Relaxed structures: Fm-3m Ir2P(111) on P63mc ZnO(0001)B

3 cells of Ir2P(111) on 4 of ZnO(0001)B, with [11-2] along [11-20]; the film is strained by −4.6% and −4.6% in the plane and +7.4% along its normal. The learned potential PET-MAD placed the film on the substrate, for up to three pairs of terminations. DFT then relaxed up to 6 Å on each side of the interface, with the rest of the substrate held and the rest of the film rigid, and the same atoms of each slab alone.

The interface (24 Ir, 36 O, 12 P and 36 Zn atoms), relaxed in r2SCAN+rVV10:
108
Lattice="6.4641 0 0 3.232 5.5981 0 0 0 50.4" pbc="T T F"
O 6.467 0.006 7.029
Zn 1.461 0.849 8.056
Zn 5.008 0.848 8.055
Zn 3.236 3.92 8.053
O 3.234 1.876 8.488
Zn 6.466 3.741 8.692
O 6.464 1.903 8.948
O 4.874 4.66 8.953
O 8.056 4.659 8.951
Zn 3.234 1.869 10.567
Zn 6.466 1.839 10.898
Zn 4.822 4.685 10.902
Zn 8.108 4.684 10.9
O 1.668 0.968 11.434
O 4.8 0.967 11.432
O 3.234 3.676 11.433
O 6.465 3.735 11.469
Zn 1.616 0.933 13.413
Zn 4.848 0.933 13.413
Zn 3.232 3.732 13.413
Zn 6.464 3.732 13.413
O 3.232 1.866 14.038
O 6.464 1.866 14.038
O 4.848 4.665 14.038
O 8.08 4.665 14.038
Zn 3.232 1.866 16.014
Zn 6.464 1.866 16.014
Zn 4.848 4.665 16.014
Zn 8.08 4.665 16.014
O 1.616 0.933 16.639
O 4.848 0.933 16.639
O 3.232 3.732 16.639
O 6.464 3.732 16.639
Zn 1.616 0.933 18.615
Zn 4.848 0.933 18.615
Zn 3.232 3.732 18.615
Zn 6.464 3.732 18.615
O 3.232 1.866 19.24
O 6.464 1.866 19.24
O 4.848 4.665 19.24
O 8.08 4.665 19.24
Zn 3.232 1.866 21.216
Zn 6.464 1.866 21.216
Zn 4.848 4.665 21.216
Zn 8.08 4.665 21.216
O 1.616 0.933 21.841
O 4.848 0.933 21.841
O 3.232 3.732 21.841
O 6.464 3.732 21.841
Zn 1.616 0.933 23.817
Zn 4.848 0.933 23.817
Zn 3.232 3.732 23.817
Zn 6.464 3.732 23.817
O 3.232 1.866 24.442
O 6.464 1.866 24.442
O 4.848 4.665 24.442
O 8.08 4.665 24.442
Zn 6.428 1.836 26.413
Zn 3.225 1.913 26.414
Zn 4.894 4.644 26.414
Zn 8.081 4.664 26.387
O 1.617 0.931 26.924
O 4.802 0.91 27.063
O 6.509 3.702 27.067
O 3.236 3.784 27.066
Zn 1.618 0.928 28.879
Zn 4.721 0.864 29.02
Zn 6.595 3.652 29.025
Zn 3.233 3.879 29.025
O 3.162 1.945 29.445
O 6.431 1.761 29.451
O 4.954 4.68 29.45
Ir 5.868 0.832 31.355
Ir 2.629 2.886 31.355
Ir 6.029 4.665 31.356
P 4.842 2.796 32.142
P 1.608 0.929 32.228
P 8.076 4.66 32.406
Ir 3.75 0.974 33.128
Ir 6.966 2.76 33.13
Ir 3.81 4.65 33.129
Ir 1.609 0.93 34.822
Ir 4.843 2.797 34.829
Ir 8.073 4.662 34.808
P 3.756 0.948 35.715
P 6.985 2.78 35.72
P 3.783 4.661 35.718
Ir 5.91 0.914 36.574
Ir 2.676 2.811 36.573
Ir 5.936 4.667 36.574
Ir 3.768 0.923 38.284
Ir 7 2.789 38.284
Ir 3.768 4.655 38.284
P 5.923 0.924 39.162
P 2.691 2.79 39.162
P 5.923 4.656 39.162
Ir 1.614 0.923 40.045
Ir 4.846 2.789 40.045
Ir 8.078 4.655 40.045
Ir 5.924 0.923 41.694
Ir 2.692 2.789 41.694
Ir 5.924 4.655 41.694
P 1.614 0.923 42.668
P 4.846 2.79 42.668
P 8.078 4.656 42.668
Ir 3.768 0.923 43.441
Ir 7 2.789 43.441
Ir 3.768 4.655 43.441

The strained slab of Fm-3m Ir2P(111) alone (24 Ir and 12 P atoms), relaxed in r2SCAN+rVV10:
36
Lattice="6.4641 0 0 3.232 5.5981 0 0 0 25.6" pbc="T T F"
Ir 5.916 0.94 6.801
Ir 2.684 2.806 6.801
Ir 5.916 4.672 6.801
P 1.608 0.938 7.607
P 4.84 2.804 7.607
P 8.072 4.67 7.607
Ir 3.762 0.939 8.493
Ir 6.994 2.805 8.493
Ir 3.762 4.671 8.493
Ir 1.605 0.942 10.169
Ir 4.837 2.808 10.169
Ir 8.069 4.674 10.169
P 3.76 0.943 11.085
P 6.992 2.808 11.085
P 3.76 4.674 11.085
Ir 5.914 0.943 11.931
Ir 2.682 2.809 11.931
Ir 5.914 4.675 11.931
Ir 3.766 0.931 13.64
Ir 6.998 2.797 13.64
Ir 3.766 4.663 13.64
P 5.921 0.931 14.519
P 2.689 2.797 14.519
P 5.921 4.663 14.519
Ir 1.612 0.93 15.401
Ir 4.844 2.796 15.401
Ir 8.076 4.662 15.401
Ir 5.922 0.931 17.051
Ir 2.69 2.797 17.051
Ir 5.922 4.663 17.051
P 1.612 0.931 18.024
P 4.844 2.797 18.024
P 8.076 4.663 18.024
Ir 3.767 0.93 18.797
Ir 6.999 2.796 18.797
Ir 3.767 4.662 18.797

The interface (24 Ir, 36 O, 12 P and 36 Zn atoms), relaxed in r2SCAN+rVV10:
108
Lattice="6.4641 0 0 3.232 5.5981 0 0 0 50.4" pbc="T T F"
Zn 3.262 1.895 7.508
Zn 6.437 1.898 7.514
Zn 4.85 4.635 7.513
O 1.617 0.942 7.768
O 4.85 0.963 7.781
O 3.241 3.739 7.781
O 6.46 3.741 7.784
Zn 4.848 0.887 9.715
Zn 3.189 3.76 9.719
Zn 6.507 3.761 9.722
Zn 1.617 0.937 9.852
O 3.239 1.874 10.395
O 6.459 1.873 10.395
O 4.848 4.663 10.395
O 8.081 4.67 10.433
Zn 3.232 1.866 12.37
Zn 6.464 1.866 12.37
Zn 4.848 4.665 12.37
Zn 8.08 4.665 12.37
O 1.616 0.933 12.995
O 4.848 0.933 12.995
O 3.232 3.732 12.995
O 6.464 3.732 12.995
Zn 1.616 0.933 14.971
Zn 4.848 0.933 14.971
Zn 3.232 3.732 14.971
Zn 6.464 3.732 14.971
O 3.232 1.866 15.596
O 6.464 1.866 15.596
O 4.848 4.665 15.596
O 8.08 4.665 15.596
Zn 3.232 1.866 17.572
Zn 6.464 1.866 17.572
Zn 4.848 4.665 17.572
Zn 8.08 4.665 17.572
O 1.616 0.933 18.197
O 4.848 0.933 18.197
O 3.232 3.732 18.197
O 6.464 3.732 18.197
Zn 1.616 0.933 20.173
Zn 4.848 0.933 20.173
Zn 3.232 3.732 20.173
Zn 6.464 3.732 20.173
O 3.232 1.866 20.798
O 6.464 1.866 20.798
O 4.848 4.665 20.798
O 8.08 4.665 20.798
Zn 3.232 1.866 22.773
Zn 6.464 1.866 22.773
Zn 4.848 4.665 22.773
Zn 8.08 4.665 22.773
O 1.616 0.933 23.399
O 4.848 0.933 23.399
O 3.232 3.732 23.399
O 6.464 3.732 23.399
Zn 4.899 0.917 25.345
Zn 1.605 0.984 25.345
Zn 6.427 3.696 25.345
Zn 3.233 3.732 25.438
O 3.27 1.807 25.948
O 4.881 4.726 25.947
O 8.012 4.662 25.947
O 6.465 1.866 26.111
Zn 3.362 1.73 27.899
O 3.234 3.732 27.866
Zn 7.899 4.62 27.898
Zn 4.903 4.845 27.898
Zn 6.466 1.867 28.113
O 4.915 0.797 28.73
O 1.704 1.056 28.734
O 6.316 3.745 28.733
Zn 3.237 3.733 29.709
Ir 5.372 0.024 30.847
Ir 2.158 1.839 30.852
Ir 5.416 3.736 30.853
P 4.305 1.889 31.769
P 7.574 3.731 31.753
P 4.298 5.577 31.757
Ir 6.474 1.87 32.617
Ir 3.235 3.736 32.625
Ir 6.466 5.596 32.623
Ir 1.08 0.008 34.315
Ir 4.319 1.866 34.312
Ir 7.542 3.734 34.316
P 3.235 0.002 35.214
P 6.471 1.87 35.222
P 3.235 3.737 35.217
Ir 5.388 0.005 36.067
Ir 2.164 1.871 36.064
Ir 5.387 3.735 36.065
Ir 6.471 1.864 37.776
Ir 3.24 3.73 37.776
Ir 6.472 5.596 37.776
P 2.162 1.865 38.654
P 5.394 3.731 38.654
P 8.626 5.597 38.654
Ir 4.317 1.864 39.537
Ir 7.549 3.73 39.537
Ir 4.317 5.596 39.537
Ir 2.163 1.864 41.186
Ir 5.395 3.73 41.186
Ir 8.627 5.596 41.186
P 4.317 1.864 42.16
P 7.549 3.73 42.16
P 4.317 5.596 42.16
Ir 6.472 1.864 42.933
Ir 3.24 3.73 42.933
Ir 6.472 5.596 42.933
